Relaxed structures: P63/mmc Tl(10-11) on Cmcm Hf3AlN(001)

5 cells of Tl(10-11) on 6 of Hf3AlN(001), with [11-2-3] along [100]; the film is strained by +1.4% and +0.0% in the plane and −1.0% along its normal. The learned potential PET-MAD placed the film on the substrate, for up to three pairs of terminations. DFT then relaxed up to 6 Å on each side of the interface, with the rest of the substrate held and the rest of the film rigid, and the same atoms of each slab alone.

The interface (Al18Hf54N18Tl50), relaxed in r2SCAN+rVV10:
140
Lattice="-6.5896 0 0 -1.6474 -16.988 0 0 0 38.4" pbc="T T F"
Al -4.941 -14.201 6.853
Al -1.646 -14.201 6.853
Al -6.588 -8.538 6.853
Al -3.293 -8.538 6.853
Al -4.941 -2.876 6.853
Al -1.646 -2.876 6.853
Hf -6.591 -11.823 7.094
Hf -3.296 -11.823 7.094
Hf -4.944 -6.16 7.094
Hf -1.649 -6.16 7.094
Hf -6.591 -0.498 7.094
Hf -3.296 -0.498 7.094
Hf -6.591 -15.528 8.819
Hf -3.296 -15.528 8.819
Hf -4.943 -9.866 8.819
Hf -1.649 -9.866 8.819
Hf -6.591 -4.203 8.819
Hf -3.296 -4.203 8.819
N -6.591 -11.339 9.222
N -3.296 -11.339 9.222
N -4.943 -5.676 9.222
N -1.648 -5.676 9.222
N -3.296 -0.014 9.222
N -0.001 -0.014 9.222
Hf -4.943 -12.794 9.557
Hf -1.648 -12.794 9.557
Hf -6.591 -7.131 9.557
Hf -3.296 -7.131 9.557
Hf -4.943 -1.468 9.557
Hf -1.648 -1.468 9.557
Hf -4.942 -16.517 11.394
Hf -1.647 -16.517 11.394
Al -6.588 -14.205 11.404
Al -3.294 -14.205 11.404
Hf -6.589 -10.854 11.394
Hf -3.294 -10.854 11.394
Al -4.941 -8.543 11.404
Al -1.646 -8.543 11.404
Hf -4.942 -5.191 11.394
Hf -1.647 -5.191 11.394
Al -6.588 -2.88 11.404
Al -3.294 -2.88 11.404
Hf -4.942 -12.781 13.231
Hf -1.647 -12.781 13.231
Hf -6.59 -7.118 13.231
Hf -3.295 -7.118 13.231
Hf -4.942 -1.456 13.231
Hf -1.647 -1.456 13.231
N -6.59 -11.325 13.603
N -3.295 -11.325 13.603
N -4.942 -5.663 13.603
N -1.647 -5.663 13.603
N -3.295 0 13.603
N 0 0 13.603
Hf -6.587 -15.527 13.982
Hf -3.297 -15.524 13.993
Hf -4.939 -9.86 13.992
Hf -1.647 -9.861 13.987
Hf -6.589 -4.204 13.977
Hf -3.295 -4.193 14.005
Al -4.959 -14.123 15.825
Al -1.636 -14.127 15.834
Hf -6.597 -11.835 15.79
Hf -3.285 -11.847 15.792
Hf -4.959 -6.186 15.788
Hf -1.633 -6.176 15.789
Hf -3.296 -0.556 15.777
Hf -6.593 -0.51 15.783
Al -6.595 -8.492 15.85
Al -3.284 -8.482 15.864
Al -4.987 -2.817 15.852
Al -1.609 -2.819 15.854
Hf -6.594 -15.579 17.633
Hf -3.317 -15.587 17.579
Hf -3.303 -4.247 17.593
Hf -4.931 -9.939 17.677
Hf -1.636 -9.932 17.702
Hf -6.595 -4.249 17.759
N -6.574 -11.398 18.013
N -3.28 -11.395 18.016
N -4.929 -5.704 18
N -1.673 -5.702 17.998
N -6.584 -0.056 17.998
N -3.311 -0.034 17.978
Hf -4.943 -12.806 18.389
Hf -1.649 -12.793 18.423
Hf -6.596 -7.103 18.374
Hf -3.302 -7.077 18.399
Hf -4.945 -1.439 18.405
Hf -1.652 -1.417 18.411
Tl -2.99 -14.881 20.443
Tl -4.957 -8.647 20.503
Tl -3.157 -3.688 20.511
Tl -6.377 -14.439 20.616
Tl -1.716 -8.368 20.614
Tl -6.622 -2.41 20.714
Tl -3.952 -11.7 21.044
Tl -6.531 -5.514 20.983
Tl -7.23 -11.243 21.06
Tl -3.324 -0.481 21.069
Tl -3.666 -6.268 22.536
Tl -7.843 -16.653 22.757
Tl -2.09 -13.34 23.21
Tl -3.05 -9.634 23.226
Tl -4.997 -3.119 23.22
Tl -6.367 -8.678 23.429
Tl -4.638 -15.485 23.524
Tl -1.857 -2.132 23.503
Tl -5.599 -12.178 23.765
Tl -0.863 -5.451 23.865
Tl -6.937 -14.456 25.774
Tl -1.336 -11.058 25.774
Tl -2.324 -7.66 25.774
Tl -3.313 -4.263 25.774
Tl -4.301 -0.865 25.774
Tl -2.667 -16.938 26.212
Tl -3.655 -13.541 26.212
Tl -4.644 -10.143 26.212
Tl -5.632 -6.746 26.212
Tl -6.62 -3.348 26.212
Tl -5.099 -15.764 28.392
Tl -6.087 -12.367 28.392
Tl -7.075 -8.969 28.392
Tl -1.474 -5.571 28.392
Tl -2.463 -2.174 28.392
Tl -1.821 -14.865 28.798
Tl -2.809 -11.468 28.798
Tl -3.797 -8.07 28.798
Tl -4.786 -4.672 28.798
Tl -5.774 -1.275 28.798
Tl -4.223 -13.672 31.06
Tl -5.212 -10.275 31.06
Tl -6.2 -6.877 31.06
Tl -0.599 -3.48 31.06
Tl -1.587 -0.082 31.06
Tl -6.603 -16.21 31.455
Tl -7.591 -12.812 31.455
Tl -1.99 -9.415 31.455
Tl -2.979 -6.017 31.455
Tl -3.967 -2.619 31.455

The strained slab of P63/mmc Tl(10-11) alone (Tl50), relaxed in r2SCAN+rVV10:
50
Lattice="-6.5896 0 0 -1.6474 -16.988 0 0 0 24" pbc="T T F"
Tl -3.171 -15.21 6.64
Tl -4.167 -11.809 6.638
Tl -5.157 -8.415 6.638
Tl -6.137 -5.022 6.638
Tl -0.534 -1.623 6.641
Tl -6.478 -14.285 7.103
Tl -7.474 -10.889 7.104
Tl -1.874 -7.49 7.105
Tl -2.854 -4.093 7.104
Tl -3.841 -0.696 7.101
Tl -7.89 -16.546 9.218
Tl -2.295 -13.148 9.219
Tl -3.286 -9.751 9.22
Tl -4.273 -6.354 9.221
Tl -5.256 -2.957 9.219
Tl -4.617 -15.611 9.68
Tl -5.609 -12.214 9.681
Tl -6.6 -8.816 9.68
Tl -0.996 -5.416 9.68
Tl -1.982 -2.018 9.681
Tl -6.989 -14.434 11.783
Tl -1.388 -11.036 11.783
Tl -2.377 -7.638 11.783
Tl -3.365 -4.241 11.783
Tl -4.354 -0.843 11.783
Tl -2.719 -16.916 12.221
Tl -3.707 -13.519 12.221
Tl -4.696 -10.121 12.221
Tl -5.684 -6.724 12.221
Tl -6.673 -3.326 12.221
Tl -5.151 -15.742 14.401
Tl -6.139 -12.345 14.401
Tl -7.128 -8.947 14.401
Tl -1.527 -5.55 14.401
Tl -2.515 -2.152 14.401
Tl -1.873 -14.843 14.807
Tl -2.861 -11.446 14.807
Tl -3.85 -8.048 14.807
Tl -4.838 -4.651 14.807
Tl -5.827 -1.253 14.807
Tl -4.276 -13.651 17.069
Tl -5.264 -10.253 17.069
Tl -6.252 -6.855 17.069
Tl -0.651 -3.458 17.069
Tl -1.64 -0.06 17.069
Tl -6.655 -16.188 17.464
Tl -7.644 -12.79 17.464
Tl -2.042 -9.393 17.464
Tl -3.031 -5.995 17.464
Tl -4.019 -2.598 17.464

The interface (Al18Hf54N18Tl50), relaxed in r2SCAN+rVV10:
140
Lattice="-6.5896 0 0 -1.6474 -16.988 0 0 0 38.4" pbc="T T F"
Hf -4.939 -12.805 6.963
Hf -1.645 -12.805 6.963
Hf -6.587 -7.142 6.963
Hf -3.292 -7.142 6.963
Hf -4.939 -1.48 6.963
Hf -1.645 -1.48 6.963
N -6.592 -11.389 7.122
N -3.297 -11.389 7.122
N -4.944 -5.727 7.122
N -1.65 -5.727 7.122
N -6.592 -0.064 7.122
N -3.297 -0.064 7.122
Hf -6.592 -15.557 7.568
Hf -3.297 -15.557 7.568
Hf -4.945 -9.894 7.568
Hf -1.65 -9.894 7.568
Hf -6.592 -4.231 7.568
Hf -3.297 -4.231 7.568
Al -4.936 -14.144 9.431
Al -1.641 -14.144 9.431
Al -6.583 -8.481 9.431
Al -3.288 -8.481 9.431
Al -4.936 -2.818 9.431
Al -1.641 -2.818 9.431
Hf -6.588 -11.789 9.452
Hf -3.293 -11.789 9.452
Hf -4.94 -6.126 9.452
Hf -1.645 -6.126 9.452
Hf -6.588 -0.463 9.452
Hf -3.293 -0.463 9.452
Hf -6.59 -15.525 11.303
Hf -3.295 -15.525 11.303
Hf -4.943 -9.863 11.303
Hf -1.648 -9.863 11.303
Hf -6.59 -4.2 11.303
Hf -3.295 -4.2 11.303
N -6.59 -11.325 11.653
N -3.295 -11.325 11.653
N -4.942 -5.663 11.653
N -1.647 -5.663 11.653
N -3.295 0 11.653
N 0 0 11.653
Hf -4.942 -12.781 12.025
Hf -1.647 -12.781 12.025
Hf -6.59 -7.118 12.025
Hf -3.295 -7.118 12.025
Hf -4.942 -1.456 12.025
Hf -1.647 -1.456 12.025
Hf -4.944 -16.5 13.868
Hf -1.643 -16.499 13.866
Al -6.588 -14.173 13.89
Al -3.291 -14.169 13.882
Hf -6.588 -10.845 13.881
Hf -3.292 -10.848 13.881
Al -4.938 -8.518 13.877
Al -1.648 -8.526 13.888
Hf -4.938 -5.177 13.863
Hf -1.65 -5.178 13.863
Al -6.588 -2.851 13.855
Al -3.294 -2.863 13.873
Hf -6.587 -7.112 15.734
Hf -3.29 -7.089 15.747
Hf -1.646 -1.458 15.726
Hf -4.94 -1.448 15.728
Hf -4.938 -12.783 15.773
Hf -1.64 -12.761 15.768
N -8.231 -16.986 16.054
N -6.593 -11.32 16.102
N -3.281 -11.319 16.098
N -4.93 -5.65 16.064
N -1.655 -5.657 16.069
N -3.296 -0.009 16.07
Hf -6.573 -15.497 16.446
Hf -3.303 -15.513 16.404
Hf -4.941 -9.848 16.414
Hf -6.591 -4.196 16.352
Hf -1.636 -9.81 16.492
Hf -3.291 -4.136 16.471
Hf -3.263 -0.54 18.231
Hf -6.622 -0.397 18.218
Al -4.87 -14.185 18.331
Al -1.708 -14.166 18.296
Hf -6.549 -11.76 18.284
Hf -3.319 -11.72 18.286
Al -6.476 -8.41 18.327
Al -3.401 -8.42 18.299
Hf -1.615 -6.051 18.255
Hf -4.959 -5.984 18.258
Al -1.471 -2.853 18.298
Al -5.136 -2.816 18.297
Tl -1.644 -9.806 20.144
Tl -6.576 -15.902 20.218
Tl -3.35 -3.716 20.208
Tl -3.291 -15.989 20.529
Tl -5.002 -9.648 20.617
Tl -3.24 -6.832 20.83
Tl -1.551 -12.987 20.866
Tl -4.79 -12.876 20.936
Tl -6.494 -5.952 20.912
Tl -6.71 -2.274 20.869
Tl -3.246 -1.197 22.598
Tl -1.277 -8.176 22.968
Tl -1.953 -4.594 23.036
Tl -6.032 -14.922 23.132
Tl -6.735 -11.385 23.149
Tl -2.777 -14.232 23.438
Tl -3.446 -10.699 23.443
Tl -5.228 -3.913 23.388
Tl -4.671 -7.335 23.506
Tl -6.56 -0.552 23.55
Tl -3.991 -16.321 25.672
Tl -4.979 -12.923 25.672
Tl -5.968 -9.525 25.672
Tl -6.956 -6.128 25.672
Tl -1.355 -2.73 25.672
Tl -7.299 -15.406 26.11
Tl -1.697 -12.008 26.11
Tl -2.686 -8.611 26.11
Tl -3.674 -5.213 26.11
Tl -4.663 -1.815 26.11
Tl -3.141 -14.232 28.29
Tl -4.129 -10.834 28.29
Tl -5.118 -7.437 28.29
Tl -6.106 -4.039 28.29
Tl -0.505 -0.641 28.29
Tl -5.464 -16.73 28.696
Tl -6.452 -13.333 28.696
Tl -7.441 -9.935 28.696
Tl -1.84 -6.538 28.696
Tl -2.828 -3.14 28.696
Tl -7.867 -15.538 30.958
Tl -2.265 -12.14 30.958
Tl -3.254 -8.742 30.958
Tl -4.242 -5.345 30.958
Tl -5.231 -1.947 30.958
Tl -4.645 -14.678 31.353
Tl -5.634 -11.28 31.353
Tl -6.622 -7.882 31.353
Tl -1.021 -4.485 31.353
Tl -2.009 -1.087 31.353
